Relaxed structures from a DFT study of Ti on W's site at the 1/2⟨111⟩ screw dislocation in W (Im-3m)

They can include metastable forms and reference structures, such as a clean host or a free molecule. Learned potentials proposed many of the starting structures, and made any amorphous part.

The defect in the dipole's cell (TiW692), relaxed in PBEsol with the first 510 atoms held:
693
Lattice="27.0911 -24.573 1.3645 27.0911 24.573 -1.3645 0 0 8.1959" pbc="T T T"
W 27.739 21.22 -1.048
W 14.846 12.286 -0.56
W 38.057 12.286 -0.622
W 18.725 10.058 -0.394
W 34.188 10.056 -0.444
W 18.725 14.513 -0.394
W 34.188 14.516 -0.444
W 18.73 5.598 -0.292
W 22.596 7.825 -0.271
W 30.321 7.82 -0.297
W 26.46 10.053 -0.285
W 22.595 12.285 -0.315
W 30.324 12.285 -0.341
W 26.46 14.517 -0.285
W 22.596 16.746 -0.27
W 30.321 16.75 -0.297
W 30.312 3.35 -0.165
W 26.457 5.587 -0.202
W 26.457 18.983 -0.201
W 30.312 21.222 -0.164
W 18.73 1.13 -0.056
W 9.648 3.382 -0.082
W 22.593 3.359 -0.137
W 44.512 5.593 -0.102
W 26.447 1.117 -0.048
W 26.448 23.455 -0.047
W 40.648 3.377 0.072
W 9.663 7.834 0.073
W 34.16 -3.37 0.227
W 14.889 -1.138 0.218
W 38.027 -1.144 0.23
W 40.638 7.83 0.151
W 47.11 -3.366 0.29
W 13.558 5.616 0.33
W 13.552 10.061 0.293
W 4.501 -1.111 0.377
W 43.255 -1.134 0.372
W 50.966 -1.122 0.412
W 36.764 5.599 0.416
W 36.767 10.057 0.356
W 36.767 14.515 0.355
W 14.84 -5.6 0.491
W 8.349 1.134 0.536
W 47.103 1.11 0.531
W 17.436 7.83 0.506
W 32.897 7.823 0.546
W 17.432 12.285 0.46
W 32.9 12.285 0.502
W 32.897 16.749 0.546
W 38.052 -10.062 0.614
W 38.046 -5.617 0.577
W 4.494 3.365 0.618
W 21.306 10.056 0.584
W 29.036 10.053 0.603
W 25.172 12.285 0.616
W 21.306 14.514 0.584
W 29.035 14.518 0.603
W 13.577 1.143 0.677
W 36.715 1.137 0.689
W 17.444 3.369 0.681
W 32.885 3.353 0.693
W 21.307 5.595 0.679
W 29.031 5.586 0.688
W 25.172 7.822 0.658
W 25.172 16.748 0.659
W 21.307 18.976 0.68
W 29.031 18.985 0.689
W 10.966 -7.831 0.756
W 41.941 -7.835 0.835
W 10.956 -3.378 0.835
W 25.167 3.355 0.781
W 43.236 3.365 0.773
W 25.166 21.217 0.783
W 21.302 1.125 0.865
W 29.02 1.113 0.852
W 8.365 5.604 0.854
W 43.219 7.826 0.924
W 7.092 -5.594 1.009
W 41.956 -3.383 0.989
W 17.446 -1.116 1.026
W 32.874 -1.131 0.963
W 45.821 -5.601 1.074
W 39.346 1.143 1.141
W 12.257 3.415 1.137
W 39.347 5.603 1.138
W 12.257 7.837 1.137
W 39.348 10.059 1.138
W 32.874 -18.973 1.198
W 49.684 -3.36 1.23
W 7.067 -1.116 1.246
W 36.739 -3.383 1.285
W 45.821 -1.131 1.311
W 16.141 10.059 1.327
W 35.477 12.286 1.317
W 16.141 14.512 1.328
W 36.754 -7.834 1.438
W 13.556 -3.378 1.437
W 3.211 1.126 1.408
W 49.675 1.114 1.422
W 16.149 5.603 1.419
W 35.477 7.826 1.351
W 35.476 16.746 1.351
W 13.547 -12.287 1.528
W 36.758 -12.287 1.467
W 13.547 -7.831 1.515
W 35.459 3.365 1.501
W 20.017 7.828 1.501
W 23.884 10.054 1.53
W 31.611 10.053 1.461
W 20.015 12.285 1.454
W 27.748 12.285 1.518
W 23.884 14.516 1.531
W 31.611 14.518 1.461
W 20.017 16.743 1.502
W 10.935 1.141 1.594
W 41.98 1.137 1.584
W 7.069 3.37 1.591
W 45.81 3.354 1.582
W 23.882 5.591 1.617
W 31.605 5.588 1.551
W 27.747 7.82 1.56
W 27.747 16.75 1.561
W 23.882 18.98 1.618
W 31.605 18.983 1.552
W 40.643 -10.062 1.658
W 40.648 -5.617 1.696
W 16.163 1.133 1.737
W 31.592 1.111 1.744
W 20.019 3.365 1.655
W 27.739 3.351 1.683
W 27.739 21.22 1.684
W 9.673 -5.6 1.781
W 23.876 1.121 1.778
W 27.728 -23.452 1.859
W 44.527 -7.831 1.871
W 35.441 -1.134 1.903
W 10.956 5.617 1.943
W 41.931 5.599 1.859
W 41.928 10.058 1.919
W 23.865 -21.221 1.955
W 44.535 -3.37 2.048
W 40.669 -1.142 2.046
W 5.793 -3.355 2.058
W 16.145 -3.365 2.138
W 9.624 -1.138 2.056
W 38.057 7.83 2.124
W 38.057 12.286 2.11
W 35.455 -5.603 2.22
W 1.929 -1.114 2.218
W 48.393 -1.127 2.232
W 38.048 3.378 2.202
W 14.85 7.834 2.201
W 14.846 12.286 2.172
W 35.463 -14.513 2.311
W 5.783 1.13 2.329
W 52.247 1.117 2.321
W 18.725 10.058 2.338
W 34.188 10.056 2.288
W 18.725 14.513 2.338
W 34.188 14.516 2.288
W 44.537 1.116 2.394
W 14.865 3.382 2.354
W 48.383 3.351 2.439
W 18.73 5.598 2.44
W 34.182 5.592 2.377
W 30.321 7.82 2.435
W 26.46 10.053 2.447
W 22.595 12.285 2.417
W 30.324 12.285 2.391
W 26.46 14.517 2.447
W 30.321 16.75 2.435
W 39.348 -12.287 2.501
W 12.256 -10.059 2.502
W 39.347 -7.838 2.502
W 12.257 -5.603 2.502
W 39.347 -3.416 2.502
W 12.258 -1.144 2.499
W 26.457 5.587 2.53
W 22.596 7.825 2.461
W 22.596 16.746 2.462
W 26.457 18.983 2.531
W 34.158 1.115 2.613
W 9.648 3.382 2.65
W 22.593 3.359 2.595
W 30.312 3.35 2.567
W 44.512 5.593 2.63
W 30.312 21.222 2.568
W 18.73 1.13 2.676
W 26.447 1.117 2.684
W 26.448 23.455 2.685
W 43.239 -5.604 2.786
W 40.648 3.377 2.804
W 9.663 7.834 2.805
W 26.437 -21.217 2.856
W 8.368 -3.366 2.867
W 40.638 7.83 2.883
W 34.16 -3.37 2.959
W 47.11 -3.366 3.022
W 14.889 -1.138 2.95
W 38.027 -1.144 2.962
W 13.552 10.061 3.025
W 34.168 -16.743 3.132
W 4.501 -1.111 3.109
W 43.255 -1.134 3.104
W 50.966 -1.122 3.144
W 13.558 5.616 3.062
W 36.764 5.599 3.148
W 36.767 10.057 3.088
W 36.767 14.515 3.087
W 14.84 -5.6 3.223
W 17.436 7.83 3.238
W 17.432 12.285 3.192
W 32.9 12.285 3.234
W 38.052 -14.512 3.345
W 38.052 -10.062 3.346
W 38.046 -5.617 3.309
W 8.349 1.134 3.268
W 47.103 1.11 3.263
W 32.897 7.823 3.278
W 21.306 10.056 3.316
W 29.036 10.053 3.335
W 25.172 12.285 3.348
W 21.306 14.514 3.316
W 29.035 14.518 3.335
W 32.897 16.749 3.278
W 13.577 1.143 3.409
W 36.715 1.138 3.421
W 4.494 3.365 3.35
W 17.444 3.369 3.413
W 32.885 3.353 3.425
W 21.307 5.595 3.411
W 29.031 5.586 3.42
W 25.172 7.822 3.39
W 25.172 16.748 3.391
W 21.307 18.976 3.412
W 29.031 18.985 3.421
W 10.966 -7.831 3.488
W 25.167 3.355 3.513
W 43.236 3.365 3.505
W 25.166 21.217 3.515
W 41.941 -7.835 3.567
W 10.956 -3.378 3.567
W 21.302 1.125 3.597
W 29.02 1.113 3.584
W 8.365 5.604 3.586
W 7.092 -5.594 3.741
W 41.956 -3.383 3.721
W 32.874 -1.131 3.695
W 43.219 7.826 3.656
W 29.011 -21.213 3.774
W 45.821 -5.601 3.806
W 17.446 -1.116 3.758
W 32.874 -18.973 3.93
W 39.346 1.143 3.873
W 12.257 3.415 3.869
W 39.347 5.603 3.87
W 12.257 7.837 3.869
W 39.348 10.059 3.87
W 36.739 -3.383 4.017
W 49.684 -3.36 3.962
W 7.067 -1.116 3.978
W 45.821 -1.131 4.042
W 35.477 12.286 4.049
W 3.211 1.126 4.14
W 35.477 7.826 4.083
W 16.141 10.059 4.059
W 16.141 14.512 4.06
W 35.476 16.746 4.083
W 36.758 -12.287 4.199
W 13.547 -7.831 4.247
W 36.754 -7.834 4.17
W 13.556 -3.378 4.169
W 49.675 1.114 4.154
W 35.459 3.365 4.233
W 16.149 5.603 4.151
W 20.017 7.828 4.233
W 31.611 10.053 4.193
W 20.015 12.285 4.186
W 31.611 14.518 4.193
W 20.017 16.743 4.234
W 13.547 -12.287 4.26
W 10.935 1.141 4.326
W 41.98 1.137 4.316
W 7.069 3.37 4.323
W 45.811 3.354 4.314
W 23.882 5.591 4.349
W 31.605 5.588 4.283
W 27.747 7.82 4.292
W 23.884 10.054 4.262
W 27.748 12.285 4.25
W 23.884 14.516 4.263
W 27.747 16.75 4.293
W 31.605 18.983 4.283
W 40.643 -10.062 4.39
W 40.648 -5.617 4.428
W 20.019 3.365 4.387
W 27.739 3.351 4.415
W 23.882 18.98 4.35
W 27.739 21.22 4.416
W 9.673 -5.6 4.513
W 16.163 1.133 4.469
W 23.876 1.121 4.51
W 31.592 1.111 4.475
W 27.728 -23.452 4.591
W 44.527 -7.831 4.603
W 35.441 -1.134 4.635
W 41.931 5.599 4.591
W 23.865 -21.221 4.687
W 10.956 5.617 4.675
W 41.928 10.058 4.651
W 5.793 -3.355 4.79
W 44.535 -3.37 4.78
W 9.624 -1.138 4.788
W 40.669 -1.142 4.778
W 38.057 12.286 4.842
W 16.145 -3.365 4.87
W 38.048 3.378 4.934
W 14.85 7.834 4.933
W 38.057 7.83 4.856
W 14.846 12.286 4.904
W 35.463 -14.513 5.043
W 35.455 -5.603 4.952
W 1.929 -1.114 4.95
W 48.393 -1.127 4.964
W 34.188 10.056 5.02
W 34.188 14.516 5.02
W 5.783 1.13 5.061
W 44.537 1.116 5.126
W 52.247 1.117 5.053
W 14.865 3.382 5.086
W 34.182 5.592 5.109
W 18.725 10.058 5.07
W 22.595 12.285 5.149
W 30.324 12.285 5.123
W 18.725 14.513 5.07
W 39.348 -12.287 5.233
W 12.256 -10.059 5.234
W 39.347 -7.838 5.234
W 12.257 -5.603 5.234
W 39.347 -3.416 5.234
W 12.258 -1.144 5.231
W 48.383 3.351 5.171
W 18.73 5.598 5.172
W 22.596 7.825 5.193
W 30.321 7.82 5.167
W 26.46 10.053 5.179
W 26.46 14.517 5.179
W 22.596 16.746 5.194
W 30.321 16.75 5.167
W 34.158 1.115 5.345
W 22.593 3.359 5.327
W 30.312 3.35 5.299
W 26.457 5.587 5.262
W 26.457 18.983 5.263
W 30.312 21.222 5.3
W 18.73 1.13 5.408
W 26.447 1.117 5.416
W 9.648 3.382 5.382
W 44.512 5.593 5.362
W 26.448 23.455 5.417
W 43.239 -5.604 5.518
W 40.648 3.377 5.536
W 9.663 7.834 5.537
W 26.437 -21.217 5.588
W 8.368 -3.366 5.599
W 40.638 7.83 5.615
W 34.16 -3.37 5.691
W 14.889 -1.138 5.682
W 38.027 -1.144 5.694
W 47.11 -3.366 5.754
W 4.501 -1.111 5.841
W 43.255 -1.134 5.836
W 13.558 5.616 5.794
W 13.552 10.061 5.757
W 36.767 10.057 5.819
W 36.767 14.515 5.819
W 34.168 -16.743 5.864
W 50.966 -1.122 5.876
W 36.764 5.599 5.88
W 17.432 12.285 5.924
W 14.84 -5.6 5.955
W 38.046 -5.617 6.041
W 8.349 1.134 6
W 47.103 1.11 5.995
W 17.436 7.83 5.97
W 32.897 7.823 6.01
W 21.306 10.056 6.048
W 32.9 12.285 5.966
W 21.306 14.514 6.048
W 32.897 16.749 6.01
W 38.052 -14.512 6.077
W 38.052 -10.062 6.078
W 13.577 1.143 6.141
W 4.494 3.365 6.082
W 17.444 3.369 6.145
W 21.307 5.595 6.143
W 25.172 7.822 6.122
W 29.036 10.053 6.067
W 25.172 12.285 6.08
W 29.035 14.518 6.067
W 25.172 16.748 6.123
W 21.307 18.976 6.144
W 10.966 -7.831 6.22
W 36.715 1.138 6.153
W 25.167 3.355 6.245
W 32.885 3.353 6.157
W 43.236 3.365 6.237
W 29.031 5.586 6.152
W 29.031 18.985 6.153
W 25.166 21.217 6.247
W 41.941 -7.835 6.299
W 10.956 -3.378 6.299
W 21.302 1.125 6.329
W 29.02 1.113 6.316
W 8.365 5.604 6.318
W 32.874 -1.131 6.427
W 43.219 7.826 6.388
W 29.011 -21.213 6.506
W 7.092 -5.594 6.473
W 45.821 -5.601 6.538
W 41.956 -3.383 6.453
W 17.446 -1.116 6.49
W 39.346 1.143 6.604
W 12.257 3.415 6.601
W 39.347 5.603 6.602
W 12.257 7.837 6.601
W 39.348 10.059 6.602
W 32.874 -18.973 6.662
W 36.739 -3.383 6.749
W 49.684 -3.36 6.693
W 7.067 -1.116 6.71
W 45.821 -1.131 6.774
W 35.477 7.826 6.815
W 16.141 10.059 6.791
W 35.477 12.286 6.781
W 16.141 14.512 6.792
W 35.476 16.746 6.815
W 36.758 -12.287 6.931
W 36.754 -7.834 6.902
W 13.556 -3.378 6.901
W 3.211 1.126 6.872
W 49.675 1.114 6.886
W 16.149 5.603 6.883
W 31.611 10.053 6.925
W 20.015 12.285 6.918
W 31.611 14.518 6.926
W 13.547 -12.287 6.992
W 13.547 -7.831 6.979
W 41.98 1.137 7.048
W 35.459 3.365 6.965
W 45.81 3.354 7.046
W 31.605 5.588 7.015
W 20.017 7.828 6.965
W 27.747 7.82 7.024
W 23.884 10.054 6.994
W 27.748 12.285 6.982
W 23.884 14.516 6.995
W 20.017 16.743 6.966
W 27.747 16.75 7.025
W 31.605 18.983 7.016
W 40.643 -10.062 7.122
W 10.935 1.141 7.058
W 7.069 3.37 7.055
W 20.019 3.365 7.119
W 27.739 3.351 7.147
W 23.882 5.591 7.081
W 23.882 18.98 7.082
W 9.673 -5.6 7.245
W 40.648 -5.617 7.16
W 16.163 1.133 7.201
W 23.876 1.121 7.242
W 31.592 1.111 7.208
W 27.728 -23.452 7.323
W 44.527 -7.831 7.335
W 41.931 5.599 7.323
W 23.865 -21.221 7.419
W 35.441 -1.134 7.367
W 10.956 5.617 7.407
W 41.928 10.058 7.383
W 5.793 -3.355 7.522
W 44.535 -3.37 7.512
W 9.624 -1.138 7.52
W 40.669 -1.142 7.51
W 16.145 -3.365 7.602
W 38.057 7.83 7.588
W 35.455 -5.603 7.684
W 1.929 -1.114 7.682
W 48.393 -1.127 7.696
W 38.048 3.378 7.666
W 14.85 7.834 7.665
W 35.463 -14.513 7.775
W 5.783 1.13 7.793
W 52.247 1.117 7.785
W 14.865 3.382 7.819
W 34.182 5.592 7.841
W 44.537 1.116 7.858
W 48.383 3.351 7.903
W 39.348 -12.287 7.966
W 12.256 -10.059 7.966
W 39.347 -7.838 7.966
W 12.257 -5.603 7.966
W 39.347 -3.416 7.966
W 12.258 -1.144 7.963
W 34.158 1.115 8.077
W 43.239 -5.604 8.25
W 26.437 -21.217 8.32
W 8.368 -3.366 8.331
W 34.168 -16.743 8.596
W 38.052 -14.512 8.809
W 29.011 -21.213 9.238
W 18.72 -3.354 0.214
W 47.09 5.588 0.723
W 29.01 -3.361 1.044
W 25.157 -1.119 0.955
W 25.147 -18.983 1.108
W 25.147 -5.59 1.108
W 21.293 -3.353 1.072
W 21.284 -16.75 1.204
W 29.007 -16.745 1.177
W 25.143 -14.517 1.191
W 21.28 -12.286 1.248
W 29.008 -12.285 1.222
Ti 25.142 -10.055 1.191
W 21.284 -7.822 1.204
W 29.007 -7.826 1.177
W 32.873 -5.599 1.199
W 32.878 -14.514 1.301
W 32.877 -10.059 1.3
W 17.422 -5.593 1.262
W 17.416 -14.516 1.351
W 17.418 -10.056 1.35
W 20.012 -1.111 1.895
W 27.729 -1.122 1.861
W 27.722 -18.98 2.021
W 27.722 -5.592 2.025
W 23.865 -3.354 1.955
W 31.585 -3.366 1.984
W 23.857 -16.75 2.078
W 31.586 -16.744 2.137
W 27.72 -14.517 2.111
W 23.854 -12.289 2.123
W 27.721 -10.056 2.11
W 23.856 -7.82 2.08
W 31.585 -7.829 2.137
W 20.001 -5.59 2.087
W 19.994 -14.518 2.177
W 31.588 -12.285 2.184
W 19.993 -10.054 2.181
W 16.127 -12.286 2.322
W 35.464 -10.06 2.311
W 16.128 -7.827 2.288
W 22.584 -1.114 2.786
W 30.302 -1.127 2.774
W 22.577 -5.593 2.947
W 18.72 -3.354 2.946
W 26.438 -3.356 2.858
W 22.573 -18.986 2.95
W 30.297 -18.976 2.959
W 26.433 -16.749 2.981
W 22.571 -14.514 3.032
W 26.428 -12.28 3.021
W 22.575 -10.054 3.033
W 26.428 -7.83 2.977
W 30.296 -5.596 2.96
W 18.707 -16.749 3.093
W 30.297 -14.515 3.055
W 18.704 -12.286 3.138
W 30.291 -10.057 3.051
W 18.707 -7.824 3.094
W 34.168 -7.831 3.133
W 34.172 -12.286 3.178
W 14.837 -10.058 3.284
W 47.09 5.589 3.455
W 25.157 -1.119 3.687
W 25.147 -18.983 3.84
W 25.149 -5.588 3.841
W 21.292 -3.351 3.803
W 29.011 -3.36 3.777
W 21.283 -16.752 3.935
W 29.009 -16.747 3.91
W 25.145 -14.519 3.925
W 25.143 -10.055 3.934
W 21.281 -7.823 3.937
W 29.008 -7.824 3.911
W 32.873 -5.599 3.931
W 32.878 -14.514 4.033
W 21.278 -12.285 3.981
W 29.009 -12.288 3.956
W 32.879 -10.059 4.032
W 17.422 -5.593 3.995
W 17.416 -14.516 4.083
W 17.416 -10.056 4.083
W 20.012 -1.112 4.627
W 27.729 -1.121 4.593
W 23.865 -3.353 4.686
W 31.585 -3.365 4.716
W 27.722 -18.981 4.753
W 23.857 -16.75 4.809
W 27.72 -14.517 4.843
W 27.722 -10.055 4.84
W 23.856 -7.82 4.81
W 20 -5.589 4.818
W 27.722 -5.592 4.756
W 31.587 -16.744 4.869
W 19.994 -14.518 4.908
W 23.854 -12.289 4.853
W 31.588 -12.285 4.915
W 19.993 -10.054 4.912
W 31.586 -7.829 4.868
W 35.464 -10.06 5.043
W 16.127 -7.826 5.02
W 16.126 -12.287 5.054
W 22.584 -1.113 5.519
W 30.302 -1.126 5.506
W 26.438 -3.357 5.591
W 22.573 -18.986 5.682
W 30.297 -18.976 5.692
W 26.433 -16.748 5.714
W 26.433 -7.821 5.712
W 22.573 -5.587 5.68
W 30.295 -5.596 5.693
W 18.719 -3.354 5.678
W 18.707 -16.75 5.825
W 22.568 -14.519 5.765
W 30.296 -14.515 5.788
W 26.432 -12.288 5.755
W 22.566 -10.054 5.768
W 30.297 -10.057 5.784
W 18.708 -7.824 5.827
W 18.705 -12.285 5.871
W 34.172 -12.286 5.911
W 34.169 -7.83 5.866
W 14.838 -10.058 6.016
W 47.09 5.589 6.187
W 25.157 -1.119 6.419
W 21.292 -3.351 6.535
W 29.011 -3.36 6.509
W 25.147 -18.983 6.572
W 29.009 -16.747 6.642
W 25.143 -10.054 6.645
W 29.01 -7.827 6.64
W 25.145 -5.587 6.57
W 21.283 -16.752 6.667
W 25.142 -14.519 6.654
W 21.28 -12.288 6.711
W 29.011 -12.284 6.685
W 21.283 -7.819 6.667
W 17.422 -5.593 6.726
W 32.873 -5.599 6.663
W 17.416 -14.516 6.814
W 32.878 -14.514 6.765
W 17.416 -10.056 6.815
W 32.879 -10.059 6.764
W 27.729 -1.122 7.325
W 23.865 -3.353 7.419
W 31.585 -3.366 7.448
W 20.012 -1.112 7.36
W 27.722 -18.98 7.485
W 23.857 -16.751 7.542
W 23.861 -7.828 7.545
W 27.719 -5.597 7.489
W 31.586 -16.744 7.602
W 19.993 -14.519 7.641
W 27.717 -14.511 7.575
W 23.859 -12.279 7.587
W 31.589 -12.286 7.648
W 20 -10.054 7.644
W 27.712 -10.055 7.575
W 31.587 -7.829 7.601
W 19.999 -5.589 7.551
W 16.127 -12.286 7.786
W 35.463 -10.06 7.776
W 16.128 -7.827 7.752
W 30.303 -1.126 8.238
W 26.437 -3.358 8.322
W 22.584 -1.114 8.251
W 22.573 -18.986 8.414
W 30.297 -18.977 8.424
W 26.432 -16.747 8.445
W 26.433 -7.821 8.442
W 22.574 -5.587 8.411
W 30.295 -5.597 8.424
W 22.568 -14.519 8.496
W 30.296 -14.514 8.519
W 26.432 -12.288 8.485
W 22.566 -10.054 8.498
W 30.298 -10.057 8.516
W 18.707 -16.75 8.557
W 18.706 -12.285 8.601
W 34.172 -12.286 8.643
W 18.709 -7.824 8.557
W 34.168 -7.831 8.598
W 14.837 -10.058 8.748
